Relaxed structures from a DFT study of the aqueous cleavage of the Si-N bond of Si(SiH3)(NH2)2-NHSiH3 (a cluster model of silicon-rich nitride) by water (helped by H3PO4); 3 further explicit waters

They can include metastable forms and fragments. Learned potentials proposed many of the starting structures.

The reactants' complex (22 H, 3 N, 8 O, 1 P and 3 Si atoms, singlet), relaxed in B3LYP-D4 in a continuum of water:
37
pbc="F F F"
N 0.231 0.344 -2.513
Si -1.364 0.795 -1.662
N -2.587 0.934 -2.831
Si -0.977 2.864 -0.63
N -1.679 -0.566 -0.682
Si -3.107 -1.54 -0.567
O 0.97 -2.901 -1.355
O 2.2 -1.197 1.715
P 2.101 -0.002 0.66
O 0.621 0.577 0.825
O 2.161 -0.53 -0.757
O 3.139 1.009 1.052
O 0.163 1.583 3.217
O 0.32 -3.017 1.285
O 2.772 2.326 3.371
H 0.604 1.105 -3.095
H 0.094 -0.46 -3.14
H -2.82 1.832 -3.248
H -2.88 0.159 -3.423
H -1.435 2.827 0.779
H 0.458 3.237 -0.688
H -1.758 3.907 -1.35
H -0.974 -0.722 0.043
H -2.797 -2.689 0.315
H -4.267 -0.804 0.004
H -3.513 -2.036 -1.905
H 1.464 -2.06 -1.174
H 1.645 -3.541 -1.623
H 1.498 -1.908 1.6
H 0.411 0.943 1.739
H 0.995 0.063 -1.839
H 1.092 1.87 3.42
H -0.036 0.89 3.865
H 0.487 -3.132 0.315
H 0.492 -3.883 1.684
H 3.295 1.889 4.06
H 2.981 1.833 2.532

The products' complex (22 H, 3 N, 8 O, 1 P and 3 Si atoms, singlet), relaxed in B3LYP-D4 in a continuum of water:
37
pbc="F F F"
N 0.025 2.997 0.68
Si 1.079 1.237 0.702
N 1.99 -0.5 0.598
Si 2.29 1.987 2.578
N -1.354 -2.388 1.02
Si -0.427 -3.789 1.499
O -2.481 1.265 -0.41
O -1.25 0.087 -2.494
P -0.705 -1.317 -2.372
O 0.669 -1.498 -1.8
O -0.774 -1.898 -3.879
O -1.754 -2.239 -1.61
O 1.681 1.584 -0.798
O 0.027 2.438 -2.733
O -0.334 0.412 0.966
H -0.679 3.004 -0.067
H 0.625 3.812 0.518
H 2.995 -0.424 0.419
H 1.875 -1.084 1.431
H 3.348 1.027 2.993
H 1.375 2.19 3.736
H 2.941 3.296 2.294
H -2.286 -2.325 1.439
H 0.843 -3.765 0.736
H -0.106 -3.833 2.951
H -1.213 -4.997 1.153
H -3.318 0.824 -0.204
H -0.893 -1.476 1.146
H -0.487 3.17 1.551
H -2.126 0.799 -1.213
H 1.565 -0.999 -0.207
H -0.628 3.11 -2.492
H -1.6 -2.316 -0.595
H -0.381 -2.782 -3.969
H 1.111 2.046 -1.465
H -0.464 1.574 -2.702
H -1.181 0.772 0.6

An intermediate (22 H, 3 N, 8 O, 1 P and 3 Si atoms, singlet), relaxed in B3LYP-D4 in a continuum of water:
37
pbc="F F F"
N -2.213 -0.019 -0.403
Si -0.576 -0.615 0.529
N 1.192 -1.192 1.323
Si -0.713 1.149 2.089
N -1.291 -2.148 0.88
Si -0.78 -3.564 1.741
O 2.354 3.194 0.099
O 0.326 0.117 -3.348
P 0.867 0.504 -2.004
O 2.425 0.156 -1.991
O 0.657 1.934 -1.56
O 0.263 -0.475 -0.912
O -1.822 2.833 -1.049
O -2.087 -1.161 -3.144
O 3.298 0.699 0.477
H -3.069 -0.152 0.145
H -2.176 0.987 -0.65
H 1.195 -1.374 2.332
H 1.905 -0.46 1.155
H 0.041 2.354 1.66
H -2.132 1.546 2.298
H -0.157 0.714 3.4
H -2.254 -2.243 0.559
H -0.355 -3.245 3.13
H -1.93 -4.497 1.779
H 0.373 -4.232 1.082
H -1.199 -0.739 -3.262
H 3.063 1.664 0.477
H 1.574 -2.027 0.866
H 4.235 0.642 0.718
H -1.914 -2.114 -3.162
H 1.69 2.779 -0.514
H -0.899 2.567 -1.298
H -2.244 3.09 -1.882
H 1.83 3.527 0.844
H 2.852 0.324 -1.102
H -2.329 -0.525 -1.3

An intermediate (22 H, 3 N, 8 O, 1 P and 3 Si atoms, singlet), relaxed in B3LYP-D4 in a continuum of water:
37
pbc="F F F"
N 0.861 -1.989 1.264
Si 0.603 -0.563 -0.092
N 1.272 0.713 1.283
Si 2.858 -0.901 -0.91
N 0.324 0.959 -1.331
Si 0.052 0.559 -3.063
O 0.11 3.474 0.912
O -3.442 -0.113 0.328
P -2.157 0.687 0.843
O -2.351 0.947 2.314
O -1.938 1.924 -0.013
O -0.975 -0.314 0.613
O -0.211 0.214 3.791
O -2.786 -1.829 -1.568
O -0.134 -1.679 -1.22
H 0.059 -2.029 1.902
H 1.697 -1.891 1.848
H 0.861 0.491 2.209
H 0.995 1.693 1.103
H 3.008 -2.124 -1.758
H 3.846 -1.057 0.204
H 3.365 0.236 -1.738
H 1.099 1.627 -1.253
H 1.065 -0.42 -3.503
H -1.327 0.07 -3.223
H 0.231 1.823 -3.815
H -0.712 3.002 0.626
H -0.092 3.817 1.794
H 2.288 0.719 1.407
H -1.794 -1.809 -1.476
H -1.038 0.448 3.292
H -0.514 1.48 -0.979
H -0.291 -0.734 3.976
H -3.245 -0.735 -0.44
H -2.962 -1.496 -2.461
H 0.455 -2.288 -1.685
H 0.923 -2.91 0.818

An intermediate (22 H, 3 N, 8 O, 1 P and 3 Si atoms, singlet), relaxed in B3LYP-D4 in a continuum of water:
37
pbc="F F F"
N -0.754 -1.843 1.78
Si -0.7 -0.58 0.22
N 0.972 -1.03 -0.039
Si -2.405 -1.716 -0.931
N -1.175 0.745 1.26
Si -1.78 2.283 0.708
O 1.547 -1.018 3.433
O 0.066 -0.121 -3.492
P 0.097 1.066 -2.454
O 1.458 1.628 -2.24
O -0.8 2.18 -3.15
O -0.64 0.632 -1.18
O 1.459 1.501 2.331
O 2.916 1.985 0.029
O 1.139 -2.294 -2.525
H -1.666 -1.862 2.247
H -0.042 -1.595 2.494
H 1.452 -1.545 0.698
H 1.591 -0.282 -0.35
H -1.953 -2.193 -2.265
H -2.95 -2.899 -0.203
H -3.545 -0.785 -1.164
H 0.566 1.309 1.969
H -0.71 3.149 0.16
H -2.871 2.183 -0.292
H -2.334 2.954 1.915
H 1.609 -0.095 3.08
H 1.482 -0.916 4.394
H 1.136 -1.977 -1.575
H 2.075 -2.388 -2.761
H 2.368 1.848 -0.783
H 3.668 1.383 -0.074
H -1.733 1.936 -3.279
H 2.012 1.652 1.527
H 0.506 -0.984 -3.18
H -1.502 0.496 2.195
H -0.558 -2.808 1.498

An intermediate (22 H, 3 N, 8 O, 1 P and 3 Si atoms, singlet), relaxed in B3LYP-D4 in a continuum of water:
37
pbc="F F F"
N -0.434 -1.129 2.045
Si -0.801 0.211 0.661
N 0.349 1.356 1.565
Si -3.091 0.255 1.226
N -1.01 1.585 -0.757
Si -1.649 0.913 -2.308
O -1.697 -3.55 1.017
O 0.1 -3.194 -0.931
P 0.968 -1.966 -0.716
O 1.798 -2.018 0.566
O 1.764 -1.551 -1.941
O -0.095 -0.721 -0.489
O 1.489 2.778 -1.297
O 2.873 0.374 1.098
O 3.143 0.676 -1.676
H 0.547 -1.45 1.955
H -0.602 -0.837 3.013
H 0.22 1.34 2.585
H 1.361 1.055 1.393
H -3.208 0.569 2.674
H -3.685 -1.082 0.979
H -3.825 1.277 0.438
H -0.077 2.022 -0.969
H -2.582 -0.183 -1.975
H -0.506 0.459 -3.116
H -2.376 2.008 -2.986
H -1.468 -4.36 1.496
H -1.029 -3.487 0.276
H 0.287 2.341 1.285
H 2.649 -0.188 -1.828
H 2.566 -0.566 0.961
H 3.137 0.64 0.191
H 2.121 2.046 -1.515
H 1.445 3.324 -2.095
H 3.911 0.668 -2.265
H -1.594 2.367 -0.434
H -0.997 -1.985 1.87

An intermediate (22 H, 3 N, 8 O, 1 P and 3 Si atoms, singlet), relaxed in B3LYP-D4 in a continuum of water:
37
pbc="F F F"
N 1.252 -1.079 1.568
Si 0.68 0.581 0.522
N 2.503 0.508 -0.319
Si 1.485 1.936 2.338
N 0.153 2.056 -0.476
Si 0.003 1.978 -2.212
O 1.05 -2.887 -1.538
O -3.355 -0.007 1.006
P -2.281 1.035 1.533
O -2.674 1.458 2.902
O -2.253 2.235 0.508
O -0.897 0.356 1.419
O -1.442 -3.82 -0.864
O -2.464 -1.334 -1.069
O 0.189 -0.481 -0.76
H 0.649 -1.172 2.389
H 2.217 -1.08 1.914
H 2.809 1.44 -0.614
H 2.506 -0.079 -1.159
H 2.84 2.547 2.14
H 1.574 1.205 3.641
H 0.569 3.091 2.589
H 0.56 2.944 -0.173
H -0.109 3.377 -2.71
H 1.165 1.361 -2.902
H -1.226 1.255 -2.615
H 1.756 -3.176 -0.94
H -0.512 -3.597 -1.126
H 3.244 0.15 0.29
H -0.769 -0.675 -0.812
H -2.203 -2.293 -1.025
H -1.311 2.263 0.037
H -1.738 -4.481 -1.508
H -3.067 -0.525 0.193
H -2.864 -1.194 -1.94
H 0.826 -1.959 -1.25
H 1.134 -1.937 1.022

An intermediate (22 H, 3 N, 8 O, 1 P and 3 Si atoms, singlet), relaxed in B3LYP-D4 in a continuum of water:
37
pbc="F F F"
N 0.245 -1.824 -2.581
Si 0.544 -1.708 -0.561
N 0.978 -1.617 1.394
Si 0.191 -4.04 -0.438
N -0.81 -0.656 -0.35
Si -2.19 -0.247 -1.303
O -1.093 3.574 -0.951
O 0.913 2.53 0.403
P 0.557 1.994 1.859
O 1.691 1.116 2.302
O -0.827 1.401 1.881
O 0.606 3.289 2.822
O 3.676 0.21 0.741
O -2.872 2.915 0.999
O 2.038 -1.121 -0.976
H 0.995 -2.385 -2.999
H -0.637 -2.242 -2.893
H 1.781 -2.209 1.629
H 0.199 -1.947 1.973
H -0.02 -4.511 0.959
H -1.008 -4.422 -1.235
H 1.346 -4.796 -0.999
H 4.108 0.923 0.247
H -1.933 0.845 -2.284
H -2.647 -1.427 -2.082
H -3.278 0.198 -0.401
H -1.274 3.061 -1.755
H 0.145 2.92 -0.122
H 0.318 -0.903 -3.027
H 3.006 0.659 1.318
H 1.215 -0.668 1.739
H 2.629 -0.683 -0.311
H -0.159 3.88 2.722
H -2.176 2.314 1.376
H -1.849 3.373 -0.341
H -3.588 2.328 0.714
H -0.818 -0.125 0.53

An intermediate (22 H, 3 N, 8 O, 1 P and 3 Si atoms, singlet), relaxed in B3LYP-D4 in a continuum of water:
37
pbc="F F F"
N 1.013 -0.919 0.649
Si -0.556 -0.023 1.042
N -1.508 -1.365 -0.044
Si -1.606 -0.715 3.031
N 0.553 1.387 1.92
Si -0.383 2.839 2.444
O 0.893 -3.519 -0.72
O 0.093 0.682 -3.479
P 0.875 -0.463 -2.856
O 1.809 -1.126 -4.026
O 0.001 -1.631 -2.412
O 1.828 0.001 -1.745
O 2.112 2.257 -0.33
O -1.053 1.189 0.055
O -2.253 1.03 -2.291
H 0.915 -1.937 0.473
H 1.744 -0.811 1.36
H -1.083 -1.438 -1
H -2.495 -1.116 -0.165
H -3.07 -0.481 2.931
H -1.375 -2.175 3.202
H -1.072 0.003 4.216
H 1.111 1.011 2.697
H -0.336 3.83 1.356
H 0.26 3.359 3.67
H -1.765 2.408 2.739
H 0.64 -2.883 -1.443
H 1.24 1.703 1.194
H -2.793 0.243 -2.457
H 1.414 -0.543 -0.272
H -1.494 -2.313 0.347
H 2.435 -0.493 -4.414
H 2.029 1.478 -0.944
H 1.798 -3.792 -0.927
H -1.585 1.051 -0.78
H -1.403 0.881 -2.804
H 3.064 2.391 -0.218

An intermediate (22 H, 3 N, 8 O, 1 P and 3 Si atoms, singlet), relaxed in B3LYP-D4 in a continuum of water:
37
pbc="F F F"
N -0.846 -0.392 2.021
Si -0.655 0.958 0.554
N 0.871 1.447 1.259
Si -2.657 2.044 1.153
N -0.275 2.148 -1.012
Si -1.358 1.91 -2.428
O -0.709 -0.269 -0.578
O 3.964 -0.716 -1.989
P 2.707 -0.121 -1.448
O 1.508 -1.143 -1.811
O 2.782 -0.156 0.164
O 2.292 1.267 -1.86
O 0.974 -3.608 -0.437
O -1.589 -2.723 -0.066
O 1.605 -2.101 1.8
H -0.028 -1.03 2.04
H -0.915 0.027 2.954
H 1.002 1.299 2.26
H 2.112 0.477 0.59
H -3.837 1.173 0.898
H -2.845 3.317 0.407
H -2.633 2.355 2.609
H 0.702 1.919 -1.319
H -1.444 3.202 -3.145
H -2.697 1.523 -1.936
H -0.768 0.874 -3.294
H -1.101 -1.159 -0.352
H 0.636 -0.815 -1.458
H 1.213 2.381 1.029
H 2.158 -2.371 2.549
H -2.194 -3.048 -0.75
H -0.721 -3.167 -0.246
H 1.245 -3.255 0.441
H 1.263 -2.899 -1.047
H 2.161 -1.494 1.265
H -0.252 3.133 -0.724
H -1.672 -0.989 1.908

An intermediate (22 H, 3 N, 8 O, 1 P and 3 Si atoms, singlet), relaxed in B3LYP-D4 in a continuum of water:
37
pbc="F F F"
N 0.989 -0.783 3.339
Si 0.09 -0.757 1.534
N -0.815 0.673 2.011
Si 2.167 -0.394 0.473
N -0.514 -2.359 1.778
Si -1.907 -3.14 1.103
O 2.221 2.38 -3.334
O 0.28 2.705 0.659
P -0.401 2.923 -0.751
O -0.898 1.601 -1.31
O -1.689 3.805 -0.327
O 0.509 3.723 -1.629
O 0.214 0.342 -3.438
O -0.852 -0.688 -0.131
O 0.179 -2.024 -2.103
H 1.468 0.098 3.554
H 0.317 -0.944 4.1
H -1.77 0.723 1.651
H -0.842 0.912 3.002
H 2.029 0.248 -0.857
H 2.871 -1.693 0.283
H 3.054 0.461 1.311
H -0.089 -2.89 2.537
H -1.738 -3.515 -0.323
H -3.129 -2.302 1.202
H -2.119 -4.383 1.888
H 1.664 2.905 -2.713
H 1.658 1.599 -3.511
H -0.144 1.962 1.229
H -2.273 4.02 -1.074
H -0.92 0.235 -0.561
H -0.372 0.426 -4.206
H -0.229 0.851 -2.709
H -0.491 -1.287 -0.867
H 1.697 -1.521 3.423
H -0.429 -2.66 -2.508
H 0.214 -1.251 -2.724
